Relaxed structures from a DFT study of a Si dangling bond (backed by two Si and one O) near the interface of Al-doped HfO2/SiO2 on Si(001)

They can include metastable forms and reference structures, such as a clean host or a free molecule. Learned potentials proposed many of the starting structures, and made any amorphous part.

A reaction's end (Al4H3Hf30O130Si122, net moment 1 μB), relaxed in r2SCAN:
289
Lattice="10.8885 0 0 0 10.8885 0 1.0586 -0.7859 38.2747" pbc="T T T"
O 2.985 2.789 0.136
Si 9.403 9.189 0.28
Si 1.962 1.547 0.394
Si 9.962 4.239 0.456
Si 1.227 6.497 0.515
Si 7.259 6.913 0.543
Si 6.464 0.762 0.554
Si 4.109 3.844 0.648
Si 4.82 9.926 0.628
Si 0.233 2.6 1.665
Si 0.108 8.125 1.732
Si 8.322 10.768 1.689
Si 5.648 2.577 1.842
Si 2.88 5.423 1.827
Si 8.418 5.355 1.831
Si 5.695 8.116 1.816
Si 3 10.839 1.774
Si 9.726 1.26 3.025
Si 1.563 9.459 3.05
Si 1.548 3.971 3.137
Si 7.031 3.979 3.13
Si 4.284 6.77 3.136
Si 4.27 1.288 3.245
Si 9.724 6.755 3.195
Si 7.065 9.423 3.203
Si 0.207 -0.074 4.428
Si 5.667 -0.094 4.532
Si 8.405 2.623 4.462
Si 2.904 2.659 4.546
Si 0.21 5.357 4.498
Si 5.654 5.368 4.467
Si 2.911 8.12 4.476
Si 8.381 8.076 4.576
Si 1.579 6.727 5.84
Si 9.767 9.462 5.85
Si 1.54 1.273 5.86
Si 7.035 1.288 5.85
Si 4.3 4.022 5.85
Si 9.732 3.998 5.856
Si 6.994 6.708 5.886
Si 4.276 9.448 5.875
Si 2.916 -0.074 7.23
Si 8.393 -0.074 7.198
Si 11.087 2.642 7.227
Si 5.659 2.651 7.2
Si 8.37 5.35 7.234
Si 2.948 5.381 7.202
Si 0.215 8.083 7.203
Si 5.633 8.08 7.235
Si 4.3 1.296 8.579
Si 9.727 1.272 8.581
Si 1.592 4.015 8.557
Si 7.001 3.993 8.588
Si 4.279 6.718 8.597
Si 9.74 6.735 8.585
Si 1.552 9.436 8.578
Si 7.023 9.466 8.559
Si 5.678 -0.063 9.938
Si 11.072 -0.1 9.939
Si 8.354 2.614 9.929
Si 2.934 2.657 9.939
Si 5.647 5.359 9.947
Si 11.137 5.376 9.925
Si 2.911 8.085 9.932
Si 8.366 8.114 9.937
Si 9.759 3.974 11.212
Si 4.291 9.446 11.247
Si 1.566 1.257 11.262
Si 4.299 4.003 11.326
Si 1.58 6.744 11.338
Si 6.993 6.758 11.282
Si 9.7 9.468 11.348
Si 7.029 1.277 11.358
Si 8.434 5.377 12.514
Si 2.96 -0.078 12.603
Si 11.057 2.582 12.596
Si 5.667 2.653 12.701
Si 2.975 5.394 12.691
Si 5.59 8.105 12.657
Si 11.082 8.113 12.685
Si 8.349 -0.086 12.784
Si 1.55 3.977 13.875
Si 7.071 4.106 13.92
Si 4.305 1.255 14.03
Si 9.703 6.718 13.979
Si 1.605 9.471 13.996
Si 9.74 1.293 14.13
Si 4.31 6.73 14.139
Si 6.91 9.433 14.102
Si 2.747 2.507 15.226
Si 10.898 5.103 15.195
Si 6.249 5.876 15.225
Si 7.897 7.613 15.175
Si 0.597 0.217 15.339
Si 8.596 3.012 15.299
Si 3.047 8.275 15.424
Si 5.265 10.52 15.462
O 1.649 1.4 15.764
O 9.77 4.06 15.753
O 4.158 9.384 15.891
O 0.84 5.59 16.501
H 8.25 7.934 16.577
O 7.824 2.642 16.693
O 6.184 5.382 16.79
O 2.314 7.722 16.789
O 11.181 10.395 16.784
O 5.684 0.298 16.883
Si 1.217 6.77 17.52
O 9.755 1.395 17.849
O 10.743 7.561 17.879
Si 8.341 2.113 18.13
Si 10.542 0.033 18.162
O 4.078 5.088 18.235
Si 5.619 5.562 18.278
Si 6.008 0.134 18.465
O 7.265 1.109 18.741
O 9.544 9.768 18.685
O 5.708 7.081 18.799
O 6.468 9.508 18.754
O 1.779 6.105 18.886
O 8.267 7.565 18.975
Si 9.753 8.188 18.985
O 8.578 3.258 19.246
O 6.399 4.635 19.332
O 0.716 0.336 19.361
Si 2.997 5.184 19.423
Si 6.79 8.094 19.438
O 4.819 0.573 19.469
O 2.522 3.662 19.805
Si 7.604 4.088 20.229
O 10.42 8.029 20.446
O 3.644 5.86 20.748
O 8.54 5.294 20.818
Si 11.182 0.685 20.888
O 9.554 0.934 20.92
O 6.727 8.143 21.051
O 6.872 0.146 21.312
O 0.976 2.078 21.35
Si 2.287 3.039 21.277
Hf 4.908 0.69 21.448
O 6.931 3.232 21.449
Si 8.338 0.437 21.838
O 3.526 2.195 21.902
O 0.652 10.342 21.878
O 1.899 7.856 22.195
O 3.885 10.134 22.191
O 2.016 4.319 22.252
Si 9.087 5.687 22.278
Hf 10.859 8.52 22.263
Hf 2.996 6.297 22.541
Al 7.587 8.492 22.48
O 8.849 9.844 22.504
O 10.64 5.499 22.621
O 8.913 7.298 22.671
O 8.171 1.349 23.191
O 8.152 4.793 23.29
O 5.449 1.437 23.384
Hf 6.84 2.95 23.428
O 4.204 7.552 23.503
Al 0.839 4.449 23.635
Hf 2.897 9.302 23.632
O 6.935 8.949 24.059
O 5.091 3.773 24.344
O 1.949 5.727 24.324
O 0.784 8.746 24.251
Hf 3.786 2.056 24.451
O 1.959 3.073 24.549
O 2.618 0.305 24.579
O 10.363 3.77 24.632
Hf 8.471 -0.286 24.665
O 10.269 0.538 24.653
Hf 8.744 5.084 25.267
O 6.921 6.16 25.283
Hf 5.57 7.891 25.251
Hf 11.186 2.047 25.415
O 7.518 3.402 25.384
O 3.966 9.243 25.413
O 10.198 6.316 25.774
O 7.535 0.836 25.861
O 4.332 6.31 25.927
Hf 10.983 8.192 26.048
O 9.233 9.296 26.018
Hf 5.685 4.703 26.144
Hf 2.502 5.316 26.196
O 4.308 1.424 26.309
Hf 2.967 -0.201 26.669
O 1.545 1.433 26.852
O 3.86 3.967 26.868
O 1.503 6.854 27.038
O 6.326 8.505 27.031
O 1.419 9.359 27.124
Hf 8.049 2.23 27.186
O 10.053 2.243 27.157
O 0.97 4.309 27.166
O 8.662 4.651 27.347
O 6.245 3.223 27.578
O 6.12 5.846 27.897
O 9.933 7.671 27.869
Hf 10.387 5.67 28.009
Hf 8.645 9.261 28.027
O 3.834 9.068 28.207
O 7.921 0.358 28.33
Hf 4.386 2.416 28.284
O 3.125 0.746 28.54
Hf 0.934 2.615 28.483
Hf 5.595 7.667 28.725
Hf 2.031 8.014 28.685
O 3.583 6.598 28.994
O 10.172 9.98 29.05
O 2.728 3.333 29.17
Hf 7.077 4.698 29.201
O 7.951 2.819 29.423
O 7.599 8.252 29.365
O 5.415 0.937 29.475
O 10.793 4.088 29.476
O 11.635 6.594 29.611
O 5.19 3.886 29.812
O 8.892 5.764 29.773
Hf 3.883 -0.542 29.9
Hf 7.387 1.068 30.082
O 1.868 9.502 30.122
Hf 3.565 5.006 30.207
O 11.689 1.514 30.269
O 6.428 6.309 30.451
O 5.032 8.679 30.473
Hf 10.925 -0.411 30.736
Al 8.06 7.092 30.752
Hf 10.907 5.355 31.045
O 8.899 0.195 31.134
O 1.944 4.845 31.453
O 3.803 -0.049 31.789
O 6.543 0.317 31.831
O 4.016 6.145 31.793
Al 1.197 2.209 31.886
O 9.45 6.625 32.043
O 7.464 8.257 32.01
O 10.082 9.175 32.225
Hf 5.409 7.627 32.26
O 10.852 3.47 32.351
O 0.916 7.073 32.526
O 11.446 0.671 32.619
O 2.728 2.482 32.64
Si 5.129 0.02 32.671
Hf 7.96 10.033 32.748
Si 10.364 7.712 32.898
O 7.255 3.455 33.129
Hf 2.536 6.025 33.244
O 6.253 6.063 33.209
O 5.639 9.485 33.248
O 3.503 8.003 33.352
O 5.093 1.397 33.492
O 4.66 3.939 33.519
O 9.14 1.424 33.594
Si 3.915 2.498 33.714
Si 6.165 4.566 33.739
Si 10.673 0.948 34.026
Si 10.93 3.729 34.02
Si 8.273 2.732 34.197
O 1.039 4.934 34.206
O 10.092 7.989 34.493
O 11.39 2.267 34.641
O 9.395 3.864 34.553
O 7.596 -0.459 34.676
O 3.461 -0.433 34.662
Si 3.194 8.863 34.708
O 10.657 -0.342 34.976
O 3.465 5.863 34.995
O 1.613 8.629 34.981
O 3.486 2.125 35.248
O 6.586 4.586 35.286
O 7.468 2.064 35.418
Si 11.003 9.011 35.428
Si 7.06 0.535 35.838
Si 3.862 0.646 35.843
O 4.033 8.224 35.93
O 5.452 0.474 36.148
Si 3.897 6.646 36.32
Si 6.361 4.952 36.819
O 5.3 6.157 36.949
O 10.846 8.9 37.022
O 2.892 0.249 37.097
O 7.836 0.24 37.229
H 10.364 2.904 37.515
O 7.75 5.418 37.467
O 2.793 6.521 37.479
H 5.609 8.827 37.485
O 5.835 3.63 37.558
O 1.249 4.566 38.241
O 9.379 7.228 38.249

A reaction's end (Al4H5Hf30O130Si122, net moment 1 μB), relaxed in HSE06:
291
Lattice="10.8885 0 0 0 10.8885 0 1.0586 -0.7859 38.2747" pbc="T T T"
O 8.318 8.018 -0.002
O 2.984 2.797 0.156
Si 9.408 9.182 0.295
Si 1.972 1.55 0.412
Si 9.961 4.239 0.479
Si 1.23 6.486 0.54
Si 6.467 0.754 0.581
Si 7.262 6.917 0.566
Si 4.111 3.843 0.673
Si 4.819 9.928 0.661
Si 0.236 2.6 1.677
Si 0.111 8.124 1.744
Si 8.328 10.764 1.703
Si 8.419 5.359 1.85
Si 5.696 8.117 1.837
Si 3.002 10.847 1.799
Si 5.649 2.574 1.859
Si 2.88 5.418 1.852
Si 9.725 1.265 3.032
Si 7.027 3.985 3.14
Si 4.279 6.776 3.15
Si 1.557 9.466 3.058
Si 1.543 3.971 3.151
Si 9.723 6.762 3.207
Si 7.065 9.428 3.213
Si 4.269 1.294 3.262
Si 0.201 -0.066 4.433
Si 5.666 -0.088 4.537
Si 8.402 2.63 4.464
Si 0.206 5.363 4.503
Si 5.649 5.375 4.472
Si 2.905 8.13 4.479
Si 2.9 2.666 4.555
Si 8.378 8.083 4.583
Si 7.029 1.3 5.848
Si 1.571 6.74 5.838
Si 9.759 9.474 5.85
Si 1.532 1.283 5.86
Si 4.291 4.035 5.851
Si 9.724 4.008 5.855
Si 6.986 6.718 5.886
Si 4.269 9.459 5.873
Si 2.908 -0.061 7.223
Si 8.386 -0.06 7.192
Si 5.649 2.663 7.191
Si 11.079 2.655 7.22
Si 2.938 5.396 7.194
Si 8.361 5.361 7.228
Si 0.207 8.096 7.196
Si 5.623 8.092 7.228
Si 1.578 4.036 8.544
Si 7.009 9.484 8.545
Si 4.288 1.313 8.566
Si 9.717 1.288 8.569
Si 6.988 4.007 8.573
Si 4.267 6.734 8.585
Si 9.728 6.752 8.571
Si 1.54 9.454 8.565
Si 11.062 -0.081 9.923
Si 5.665 -0.043 9.919
Si 8.34 2.63 9.909
Si 2.922 2.68 9.916
Si 5.635 5.375 9.927
Si 11.12 5.395 9.909
Si 2.896 8.103 9.91
Si 8.354 8.133 9.914
Si 1.55 1.291 11.236
Si 9.735 3.996 11.188
Si 4.272 9.468 11.217
Si 7.016 1.298 11.336
Si 4.284 4.021 11.301
Si 1.56 6.77 11.312
Si 6.979 6.777 11.252
Si 9.683 9.489 11.321
Si 8.411 5.399 12.49
Si 2.948 -0.042 12.563
Si 11.032 2.61 12.568
Si 5.577 8.124 12.612
Si 5.656 2.678 12.674
Si 2.957 5.417 12.652
Si 11.058 8.137 12.657
Si 8.337 -0.064 12.756
Si 1.52 4.015 13.834
Si 7.046 4.136 13.9
Si 1.572 9.525 13.94
Si 4.297 1.277 13.992
Si 9.678 6.738 13.95
Si 9.716 1.324 14.103
Si 4.292 6.758 14.082
Si 6.895 9.447 14.053
Si 7.866 7.628 15.139
Si 2.731 2.542 15.15
Si 10.874 5.131 15.174
Si 6.208 5.902 15.202
Si 0.578 0.263 15.313
Si 8.572 3.041 15.274
Si 3.025 8.324 15.321
Si 5.261 10.532 15.412
O 1.635 1.445 15.697
O 9.753 4.081 15.721
O 4.141 9.408 15.809
O 0.801 5.635 16.482
H 8.22 7.958 16.537
O 7.784 2.681 16.66
O 2.256 7.79 16.662
O 5.701 0.25 16.846
O 6.103 5.428 16.769
O 11.171 10.472 16.772
Si 1.175 6.87 17.435
H 3.505 2.472 17.66
O 9.683 1.422 17.816
O 10.7 7.649 17.792
Si 10.505 0.091 18.143
H 3.526 1.85 18.074
Si 8.275 2.142 18.101
O 4.022 5.146 18.243
Si 5.572 5.584 18.272
Si 6.008 0.083 18.43
O 7.187 1.151 18.711
O 6.563 9.491 18.705
O 9.53 9.812 18.67
O 1.773 6.328 18.825
O 5.721 7.087 18.823
O 8.296 7.561 18.976
Si 9.756 8.235 18.953
O 8.524 3.275 19.224
O 6.342 4.625 19.304
O 0.65 0.432 19.355
O 4.795 0.396 19.435
Si 2.898 5.322 19.381
Si 6.822 8.092 19.434
O 2.221 3.883 19.722
Si 7.551 4.099 20.209
O 10.451 8.083 20.402
O 3.56 5.932 20.725
O 8.474 5.308 20.803
Si 11.126 0.766 20.886
O 9.497 0.984 20.963
O 6.754 8.166 21.046
Si 2.237 3.109 21.137
O 6.819 0.207 21.323
Hf 4.828 0.711 21.397
O 0.928 2.152 21.351
O 3.552 2.247 21.383
O 6.903 3.251 21.443
Si 8.279 0.455 21.86
O 0.61 10.414 21.859
Si 9.081 5.671 22.244
O 1.879 7.904 22.206
Hf 10.863 8.586 22.219
O 3.814 10.181 22.222
O 2.097 4.274 22.288
O 10.632 5.409 22.519
Hf 2.958 6.325 22.534
Al 7.597 8.467 22.493
O 8.811 9.859 22.515
O 8.955 7.291 22.638
O 8.095 1.324 23.239
O 8.153 4.803 23.287
O 5.263 1.548 23.392
Hf 6.78 2.95 23.403
O 4.169 7.556 23.515
Al 0.827 4.439 23.576
Hf 2.882 9.342 23.67
O 6.933 8.873 24.076
O 0.761 8.782 24.247
O 5.132 3.828 24.346
O 1.864 5.766 24.286
O 10.382 3.754 24.608
Hf 8.516 -0.297 24.685
O 2.681 0.36 24.682
O 10.276 0.581 24.681
O 2.004 3.18 24.684
Hf 3.841 2.146 24.795
Hf 5.537 7.839 25.244
Hf 8.731 5.032 25.258
O 6.916 6.116 25.306
O 7.515 3.36 25.383
O 3.942 9.201 25.44
Hf 11.206 2.072 25.469
O 10.167 6.267 25.802
O 7.575 0.791 25.901
O 4.289 6.195 25.93
Hf 11.012 8.117 26.032
O 9.275 9.265 26.039
Hf 2.463 5.153 26.09
Hf 5.7 4.682 26.162
O 4.45 1.236 26.485
O 3.853 3.705 26.635
Hf 2.982 -0.265 26.733
O 1.609 1.433 26.87
O 1.523 6.743 27.02
O 6.254 8.431 27.025
O 1.43 9.279 27.127
Hf 8.063 2.201 27.207
O 10.077 2.188 27.194
O 0.951 4.229 27.16
O 8.66 4.594 27.36
O 6.249 3.193 27.601
O 6.096 5.798 27.925
O 10.013 7.649 27.889
Hf 10.404 5.619 28.011
Hf 8.726 9.242 28.052
O 3.817 9.038 28.24
Hf 4.428 2.333 28.349
O 7.938 0.316 28.36
Hf 0.979 2.567 28.521
O 3.089 0.718 28.628
Hf 5.602 7.632 28.743
Hf 2.024 7.933 28.669
O 3.602 6.569 29.034
O 2.773 3.351 29.124
O 10.214 9.98 29.081
Hf 7.094 4.657 29.209
O 7.634 8.211 29.343
O 7.946 2.771 29.444
O 5.417 0.886 29.516
O 10.821 4.046 29.489
O 11.652 6.531 29.613
O 5.208 3.843 29.839
O 8.91 5.722 29.776
Hf 3.847 -0.61 29.946
Hf 7.399 1.017 30.107
O 1.866 9.428 30.145
Hf 3.594 4.979 30.238
O 11.725 1.488 30.319
O 6.45 6.277 30.457
O 5.05 8.641 30.493
Al 8.079 7.06 30.745
Hf 10.951 -0.442 30.78
Hf 10.928 5.314 31.057
O 8.912 0.151 31.168
O 1.968 4.815 31.469
O 3.817 -0.11 31.835
O 4.038 6.109 31.828
O 6.557 0.272 31.854
Al 1.22 2.179 31.935
O 9.473 6.597 32.04
O 7.486 8.218 32.008
O 10.103 9.139 32.245
Hf 5.436 7.586 32.275
O 10.879 3.443 32.385
O 0.927 7.029 32.542
Si 5.149 -0.027 32.699
O 11.465 0.642 32.656
O 2.764 2.453 32.658
Hf 7.967 9.988 32.771
Si 10.38 7.674 32.91
O 7.29 3.431 33.168
O 6.278 6.024 33.227
Hf 2.552 5.999 33.269
O 5.68 9.441 33.266
O 3.525 7.971 33.379
O 5.115 1.355 33.509
O 9.168 1.411 33.628
O 4.698 3.896 33.554
Si 3.947 2.461 33.734
Si 6.196 4.535 33.772
Si 10.69 0.924 34.059
Si 10.957 3.7 34.053
Si 8.303 2.71 34.236
O 1.065 4.902 34.231
O 10.112 7.958 34.503
O 9.427 3.838 34.591
O 3.498 -0.47 34.69
O 7.615 -0.477 34.695
O 11.419 2.238 34.666
Si 3.211 8.832 34.731
O 10.668 -0.371 34.997
O 3.473 5.84 35.019
O 1.626 8.614 34.99
O 3.509 2.088 35.26
O 6.615 4.565 35.317
Si 11.017 8.982 35.443
O 7.5 2.038 35.45
Si 7.083 0.511 35.862
Si 3.889 0.617 35.865
O 4.036 8.195 35.958
O 5.477 0.456 36.166
Si 3.905 6.619 36.343
Si 6.377 4.943 36.844
O 5.313 6.142 36.958
O 10.86 8.873 37.034
O 2.92 0.238 37.12
O 7.846 0.215 37.256
H 10.364 2.907 37.538
O 7.758 5.419 37.492
O 2.808 6.493 37.503
H 5.595 8.827 37.521
O 5.849 3.631 37.594
O 1.248 4.563 38.27

A reaction's end (Al4H5Hf30O130Si122, net moment 1 μB), relaxed in HSE06:
291
Lattice="10.8885 0 0 0 10.8885 0 1.0586 -0.7859 38.2747" pbc="T T T"
O 0.191 5.348 -0.002
O 8.319 8.017 -0.001
O 2.986 2.797 0.157
Si 9.41 9.182 0.294
Si 1.975 1.549 0.413
Si 9.964 4.238 0.481
Si 1.232 6.485 0.541
Si 6.469 0.754 0.581
Si 7.263 6.917 0.567
Si 4.113 3.842 0.673
Si 4.821 9.927 0.663
Si 0.239 2.599 1.679
Si 0.113 8.124 1.745
Si 8.33 10.763 1.703
Si 5.699 8.116 1.839
Si 3.004 10.847 1.801
Si 5.651 2.573 1.861
Si 2.882 5.418 1.853
Si 8.421 5.358 1.851
Si 9.727 1.264 3.034
Si 7.029 3.984 3.142
Si 1.559 9.466 3.06
Si 1.546 3.97 3.154
Si 4.282 6.775 3.152
Si 9.725 6.762 3.209
Si 7.067 9.427 3.215
Si 4.271 1.294 3.264
Si 0.203 -0.067 4.435
Si 5.668 -0.089 4.539
Si 8.404 2.629 4.465
Si 0.208 5.362 4.505
Si 5.652 5.373 4.475
Si 2.907 8.129 4.481
Si 2.903 2.665 4.559
Si 8.38 8.082 4.585
Si 7.032 1.299 5.85
Si 1.573 6.738 5.84
Si 1.534 1.282 5.864
Si 4.295 4.035 5.856
Si 9.726 4.007 5.857
Si 6.989 6.717 5.889
Si 4.271 9.457 5.875
Si 9.761 9.473 5.853
Si 2.91 -0.064 7.226
Si 8.387 -0.061 7.194
Si 5.654 2.661 7.195
Si 11.08 2.654 7.223
Si 2.941 5.396 7.198
Si 8.364 5.36 7.23
Si 0.209 8.094 7.198
Si 5.625 8.091 7.231
Si 1.58 4.034 8.546
Si 7.011 9.482 8.547
Si 4.291 1.311 8.568
Si 9.718 1.287 8.572
Si 6.993 4.005 8.58
Si 4.269 6.734 8.591
Si 9.73 6.75 8.574
Si 1.542 9.45 8.568
Si 11.062 -0.085 9.923
Si 5.667 -0.044 9.923
Si 8.345 2.629 9.917
Si 2.923 2.677 9.918
Si 5.636 5.373 9.931
Si 11.123 5.394 9.912
Si 2.899 8.103 9.92
Si 8.355 8.13 9.916
Si 1.549 1.286 11.234
Si 9.743 3.995 11.195
Si 4.274 9.472 11.226
Si 7.017 1.296 11.341
Si 4.285 4.018 11.305
Si 1.564 6.765 11.319
Si 6.98 6.776 11.255
Si 9.684 9.486 11.323
Si 8.412 5.398 12.491
Si 2.944 -0.041 12.571
Si 11.042 2.608 12.573
Si 5.578 8.123 12.617
Si 5.652 2.673 12.68
Si 2.956 5.408 12.661
Si 11.06 8.134 12.66
Si 8.339 -0.067 12.758
Si 1.534 3.995 13.854
Si 7.046 4.134 13.9
Si 1.571 9.52 13.947
Si 4.283 1.281 14.005
Si 9.682 6.734 13.951
Si 9.721 1.322 14.101
Si 4.293 6.755 14.088
Si 6.897 9.446 14.057
Si 7.871 7.626 15.14
Si 2.722 2.524 15.209
Si 10.877 5.123 15.172
Si 6.214 5.902 15.204
Si 0.574 0.256 15.32
Si 8.573 3.038 15.27
Si 3.023 8.317 15.331
Si 5.257 10.529 15.411
O 1.629 1.423 15.744
O 9.751 4.078 15.72
O 4.141 9.402 15.812
H 3.328 3.201 16.384
O 0.799 5.634 16.481
H 8.224 7.954 16.539
O 7.781 2.674 16.651
O 2.255 7.784 16.673
O 5.695 0.251 16.843
O 6.117 5.431 16.773
O 11.138 10.453 16.767
Si 1.169 6.864 17.441
O 9.677 1.423 17.821
O 10.694 7.645 17.796
H 4.678 2.611 17.909
Si 10.493 0.086 18.143
Si 8.268 2.146 18.097
O 4.02 5.181 18.227
Si 5.574 5.605 18.271
Si 5.996 0.096 18.431
O 7.18 1.159 18.711
O 6.557 9.507 18.713
O 9.521 9.81 18.682
O 1.755 6.308 18.831
O 5.713 7.11 18.811
O 8.287 7.565 18.976
Si 9.75 8.232 18.957
O 8.51 3.29 19.21
O 0.649 0.425 19.346
O 6.333 4.657 19.321
O 4.782 0.414 19.433
Si 2.902 5.319 19.374
Si 6.816 8.105 19.435
O 2.265 3.858 19.705
Si 7.547 4.111 20.207
O 10.446 8.075 20.404
O 3.561 5.931 20.718
O 8.48 5.312 20.802
Si 11.128 0.764 20.875
O 9.5 0.988 20.957
O 6.748 8.171 21.046
Si 2.244 3.106 21.133
O 6.821 0.211 21.319
O 0.933 2.151 21.334
Hf 4.83 0.711 21.397
O 3.555 2.249 21.418
O 6.904 3.255 21.439
Si 8.282 0.459 21.854
O 0.609 10.414 21.851
Si 9.08 5.677 22.244
O 1.881 7.907 22.201
Hf 10.862 8.587 22.218
O 3.819 10.179 22.219
O 2.085 4.282 22.269
O 10.631 5.421 22.523
Hf 2.958 6.327 22.527
Al 7.595 8.472 22.491
O 8.812 9.863 22.51
O 8.951 7.296 22.639
O 8.101 1.328 23.234
O 8.154 4.806 23.284
O 5.273 1.543 23.395
Hf 6.783 2.952 23.4
O 4.17 7.555 23.512
Al 0.827 4.441 23.57
Hf 2.885 9.341 23.667
O 6.933 8.879 24.074
O 0.762 8.782 24.244
O 5.133 3.829 24.34
O 1.87 5.764 24.28
O 10.383 3.755 24.603
Hf 8.518 -0.294 24.681
O 2.683 0.359 24.677
O 10.28 0.582 24.677
O 2.005 3.179 24.671
Hf 3.843 2.145 24.785
Hf 5.539 7.841 25.242
Hf 8.733 5.034 25.254
O 6.918 6.119 25.304
O 7.516 3.363 25.38
O 3.943 9.201 25.437
Hf 11.209 2.074 25.463
O 10.17 6.269 25.799
O 7.578 0.795 25.898
O 4.291 6.197 25.928
Hf 11.012 8.119 26.029
O 9.276 9.267 26.035
Hf 2.466 5.156 26.086
Hf 5.702 4.683 26.158
O 4.45 1.238 26.48
O 3.854 3.708 26.631
Hf 2.983 -0.264 26.728
O 1.612 1.435 26.864
O 1.525 6.744 27.016
O 6.256 8.433 27.023
O 1.431 9.281 27.124
Hf 8.065 2.203 27.204
O 10.079 2.19 27.19
O 0.954 4.23 27.155
O 8.663 4.595 27.356
O 6.25 3.194 27.597
O 6.098 5.799 27.922
O 10.013 7.65 27.885
Hf 10.406 5.62 28.006
Hf 8.725 9.243 28.047
O 3.819 9.039 28.237
Hf 4.429 2.334 28.344
O 7.94 0.318 28.357
Hf 0.98 2.568 28.516
O 3.09 0.719 28.624
Hf 5.603 7.633 28.74
Hf 2.026 7.934 28.665
O 3.604 6.57 29.031
O 2.775 3.352 29.12
O 10.215 9.981 29.077
Hf 7.095 4.659 29.206
O 7.635 8.212 29.34
O 7.947 2.773 29.441
O 5.418 0.887 29.512
O 10.823 4.048 29.485
O 11.653 6.532 29.61
O 5.21 3.844 29.835
O 8.911 5.723 29.773
Hf 3.848 -0.609 29.942
Hf 7.4 1.018 30.103
O 1.867 9.429 30.141
Hf 3.595 4.98 30.234
O 0.838 1.489 30.315
O 6.451 6.278 30.455
O 5.051 8.642 30.49
Al 8.081 7.061 30.742
Hf 10.951 -0.441 30.776
Hf 10.929 5.315 31.052
O 8.912 0.152 31.164
O 1.969 4.816 31.465
O 3.818 -0.109 31.831
O 4.04 6.109 31.826
O 6.558 0.274 31.851
Al 1.221 2.18 31.932
O 9.476 6.598 32.037
O 7.487 8.218 32.006
O 10.104 9.14 32.242
Hf 5.438 7.586 32.272
O 10.88 3.444 32.382
O 0.929 7.03 32.54
Si 5.15 -0.026 32.696
O 11.466 0.642 32.652
O 2.764 2.454 32.657
Hf 7.968 9.989 32.769
Si 10.382 7.676 32.907
O 7.29 3.431 33.167
O 6.279 6.024 33.226
Hf 2.554 5.999 33.266
O 5.681 9.442 33.263
O 3.527 7.971 33.378
O 5.116 1.354 33.507
O 9.169 1.41 33.626
O 4.699 3.896 33.554
Si 3.948 2.461 33.733
Si 6.197 4.535 33.772
Si 10.958 3.7 34.049
Si 10.692 0.924 34.056
Si 8.304 2.71 34.234
O 1.066 4.902 34.228
O 10.114 7.959 34.5
O 9.429 3.838 34.589
O 3.499 -0.471 34.69
O 7.617 -0.478 34.694
O 11.42 2.238 34.663
Si 3.212 8.831 34.73
O 10.671 -0.371 34.995
O 3.473 5.84 35.018
O 1.628 8.613 34.99
O 3.51 2.087 35.26
O 6.617 4.565 35.317
O 7.502 2.037 35.45
Si 11.019 8.982 35.441
Si 7.085 0.511 35.861
Si 3.89 0.616 35.864
O 4.037 8.194 35.958
O 5.478 0.455 36.165
Si 3.905 6.618 36.342
Si 6.379 4.942 36.844
O 5.314 6.14 36.958
O 10.86 8.873 37.032
O 2.922 0.238 37.12
O 7.846 0.214 37.256
H 10.367 2.905 37.54
O 7.759 5.419 37.493
O 2.809 6.491 37.503
H 5.595 8.826 37.524
O 5.851 3.631 37.594
